Relaxed structures: P4/mmm MnPt(001) on Pm-3m CsCl(110)

3 cells of MnPt(001) on 2 of CsCl(110), with [110] along [001]; the film is strained by +2.4% and −3.4% in the plane and +0.6% along its normal. The learned potential PET-MAD placed the film on the substrate, for up to three pairs of terminations. DFT then relaxed up to 6 Å on each side of the interface, with the rest of the substrate held and the rest of the film rigid, and the same atoms of each slab alone.

The interface (14 Cl, 14 Cs, 24 Mn and 24 Pt atoms), relaxed in r2SCAN+rVV10:
76
Lattice="4.0925 0 0 0 11.5753 0 0 0 48" pbc="T T F"
Cs 0.004 0 7.317
Cl 2.047 2.89 7.338
Cs 0.004 5.787 7.317
Cl 2.047 8.677 7.338
Cl 2.044 0.001 10.184
Cs 0.008 2.9 10.205
Cl 2.044 5.788 10.184
Cs 0.008 8.688 10.205
Cs 0 0 13.116
Cl 2.046 2.894 13.116
Cs 0 5.788 13.116
Cl 2.046 8.681 13.116
Cl 2.046 0 16.01
Cs 0 2.894 16.01
Cl 2.046 5.788 16.01
Cs 0 8.681 16.01
Cs 0 0 18.904
Cl 2.046 2.894 18.904
Cs 0 5.788 18.904
Cl 2.046 8.681 18.904
Cs 4.077 2.894 21.775
Cl 2.03 5.845 21.822
Cl 2.028 11.517 21.818
Cs 4.075 8.681 21.917
Cl 2.023 2.897 24.59
Cs 4.064 0.124 24.709
Cs 4.066 5.672 24.717
Cl 2.008 8.696 25.131
Pt 1.997 8.734 27.764
Pt 1.997 1.018 27.87
Pt 4.043 2.948 27.86
Pt 1.997 4.878 27.873
Pt 4.043 6.795 27.886
Pt 4.043 10.675 27.886
Mn 4.043 1.025 29.583
Mn 1.996 2.947 29.575
Mn 4.043 4.87 29.584
Mn 1.996 6.84 29.566
Mn 4.043 8.736 29.563
Mn 1.996 10.631 29.565
Pt 1.996 1.014 31.47
Pt 4.043 2.948 31.477
Pt 1.996 4.882 31.47
Pt 4.043 6.809 31.474
Pt 1.997 8.736 31.473
Pt 4.043 10.663 31.474
Mn 4.043 1.019 33.299
Mn 1.996 2.948 33.299
Mn 4.043 4.877 33.299
Mn 1.996 6.806 33.299
Mn 4.043 8.736 33.299
Mn 1.996 10.665 33.299
Pt 1.996 1.019 35.134
Pt 4.043 2.948 35.134
Pt 1.996 4.877 35.134
Pt 4.043 6.806 35.134
Pt 1.996 8.736 35.134
Pt 4.043 10.665 35.134
Mn 4.043 1.019 36.969
Mn 1.996 2.948 36.969
Mn 4.043 4.877 36.969
Mn 1.996 6.806 36.969
Mn 4.043 8.736 36.969
Mn 1.996 10.665 36.969
Pt 1.996 1.019 38.803
Pt 4.043 2.948 38.803
Pt 1.996 4.877 38.803
Pt 4.043 6.806 38.803
Pt 1.996 8.736 38.803
Pt 4.043 10.665 38.803
Mn 4.043 1.019 40.638
Mn 1.996 2.948 40.638
Mn 4.043 4.877 40.638
Mn 1.996 6.806 40.638
Mn 4.043 8.736 40.638
Mn 1.996 10.665 40.638

The strained slab of P4/mmm MnPt(001) alone (24 Mn and 24 Pt atoms), relaxed in r2SCAN+rVV10:
48
Lattice="4.0925 0 0 0 11.5753 0 0 0 25.92" pbc="T T F"
Pt 1.994 1.021 6.604
Pt 4.041 2.95 6.604
Pt 1.994 4.879 6.604
Pt 4.041 6.809 6.604
Pt 1.994 8.738 6.604
Pt 4.041 10.667 6.604
Mn 4.041 1.021 8.316
Mn 1.994 2.95 8.316
Mn 4.041 4.879 8.316
Mn 1.994 6.808 8.316
Mn 4.041 8.738 8.316
Mn 1.994 10.667 8.316
Pt 1.994 1.021 10.216
Pt 4.041 2.95 10.216
Pt 1.994 4.879 10.216
Pt 4.041 6.808 10.216
Pt 1.994 8.738 10.216
Pt 4.041 10.667 10.216
Mn 4.041 1.021 12.043
Mn 1.994 2.95 12.043
Mn 4.041 4.879 12.043
Mn 1.994 6.808 12.043
Mn 4.041 8.738 12.043
Mn 1.994 10.667 12.043
Pt 1.994 1.021 13.877
Pt 4.041 2.95 13.877
Pt 1.994 4.879 13.877
Pt 4.041 6.808 13.877
Pt 1.994 8.738 13.877
Pt 4.041 10.667 13.877
Mn 4.041 1.021 15.712
Mn 1.994 2.95 15.712
Mn 4.041 4.879 15.712
Mn 1.994 6.808 15.712
Mn 4.041 8.738 15.712
Mn 1.994 10.667 15.712
Pt 1.994 1.021 17.547
Pt 4.041 2.95 17.547
Pt 1.994 4.879 17.547
Pt 4.041 6.808 17.547
Pt 1.994 8.738 17.547
Pt 4.041 10.667 17.547
Mn 4.041 1.021 19.381
Mn 1.994 2.95 19.381
Mn 4.041 4.879 19.381
Mn 1.994 6.808 19.381
Mn 4.041 8.738 19.381
Mn 1.994 10.667 19.381

The interface (14 Cl, 14 Cs, 24 Mn and 24 Pt atoms), relaxed in r2SCAN+rVV10:
76
Lattice="4.0925 0 0 0 11.5753 0 0 0 48" pbc="T T F"
Cs 0.004 0 7.441
Cs 0.004 5.787 7.441
Cl 2.047 2.89 7.461
Cl 2.047 8.677 7.461
Cl 2.044 0.001 10.307
Cs 0.008 2.9 10.329
Cl 2.044 5.788 10.307
Cs 0.008 8.688 10.329
Cs 0 0 13.24
Cl 2.046 2.894 13.24
Cs 0 5.788 13.24
Cl 2.046 8.681 13.24
Cl 2.046 0 16.134
Cs 0 2.894 16.134
Cl 2.046 5.788 16.134
Cs 0 8.681 16.134
Cs 0 0 19.027
Cl 2.046 2.894 19.027
Cs 0 5.788 19.027
Cl 2.046 8.681 19.027
Cl 2.034 -0.001 21.853
Cl 2.06 5.778 21.853
Cs 4.09 8.68 21.948
Cs 0.006 2.888 21.953
Cs 0.015 5.786 24.625
Cs 4.084 11.567 24.624
Cl 2.076 2.874 24.892
Cl 2.02 8.663 24.852
Mn 3.055 1.944 28
Mn 1.043 3.986 28.024
Mn 1.048 7.733 28.004
Mn 3.06 9.77 28.026
Mn 1.031 0.057 28.1
Mn 3.073 5.85 28.101
Pt 1.026 2.01 29.81
Pt 3.075 3.909 29.818
Pt 3.077 7.798 29.814
Pt 1.028 9.697 29.822
Pt 3.077 0.071 29.862
Pt 1.027 5.858 29.863
Mn 1.027 0.068 31.695
Mn 3.074 1.998 31.703
Mn 1.029 3.923 31.702
Mn 3.077 5.854 31.695
Mn 1.03 7.785 31.705
Mn 3.075 9.712 31.703
Pt 3.075 0.067 33.532
Pt 1.029 1.996 33.532
Pt 3.075 3.925 33.532
Pt 1.029 5.854 33.532
Pt 3.075 7.783 33.532
Pt 1.029 9.713 33.532
Mn 1.029 0.067 35.367
Mn 3.075 1.996 35.367
Mn 1.029 3.925 35.367
Mn 3.075 5.854 35.367
Mn 1.029 7.783 35.367
Mn 3.075 9.713 35.367
Pt 3.075 0.067 37.202
Pt 1.029 1.996 37.202
Pt 3.075 3.925 37.202
Pt 1.029 5.854 37.202
Pt 3.075 7.783 37.202
Pt 1.029 9.713 37.202
Mn 1.029 0.067 39.036
Mn 3.075 1.996 39.036
Mn 1.029 3.925 39.036
Mn 3.075 5.854 39.036
Mn 1.029 7.783 39.036
Mn 3.075 9.713 39.036
Pt 3.075 0.067 40.871
Pt 1.029 1.996 40.871
Pt 3.075 3.925 40.871
Pt 1.029 5.854 40.871
Pt 3.075 7.783 40.871
Pt 1.029 9.713 40.871

The strained slab of P4/mmm MnPt(001) alone (24 Mn and 24 Pt atoms), relaxed in r2SCAN+rVV10:
48
Lattice="4.0925 0 0 0 11.5753 0 0 0 25.92" pbc="T T F"
Mn 1.045 0.044 6.541
Mn 3.091 1.973 6.541
Mn 1.045 3.903 6.541
Mn 3.091 5.832 6.541
Mn 1.045 7.761 6.541
Mn 3.091 9.69 6.541
Pt 3.091 0.044 8.342
Pt 1.045 1.973 8.342
Pt 3.091 3.903 8.342
Pt 1.045 5.832 8.342
Pt 3.091 7.761 8.342
Pt 1.045 9.69 8.342
Mn 1.045 0.044 10.213
Mn 3.091 1.973 10.213
Mn 1.045 3.903 10.213
Mn 3.091 5.832 10.213
Mn 1.045 7.761 10.213
Mn 3.091 9.69 10.213
Pt 3.091 0.044 12.043
Pt 1.045 1.973 12.043
Pt 3.091 3.903 12.043
Pt 1.045 5.832 12.043
Pt 3.091 7.761 12.043
Pt 1.045 9.69 12.043
Mn 1.045 0.044 13.877
Mn 3.091 1.973 13.877
Mn 1.045 3.903 13.877
Mn 3.091 5.832 13.877
Mn 1.045 7.761 13.877
Mn 3.091 9.69 13.877
Pt 3.091 0.044 15.712
Pt 1.045 1.973 15.712
Pt 3.091 3.903 15.712
Pt 1.045 5.832 15.712
Pt 3.091 7.761 15.712
Pt 1.045 9.69 15.712
Mn 1.045 0.044 17.547
Mn 3.091 1.973 17.547
Mn 1.045 3.903 17.547
Mn 3.091 5.832 17.547
Mn 1.045 7.761 17.547
Mn 3.091 9.69 17.547
Pt 3.091 0.044 19.381
Pt 1.045 1.973 19.381
Pt 3.091 3.903 19.381
Pt 1.045 5.832 19.381
Pt 3.091 7.761 19.381
Pt 1.045 9.69 19.381
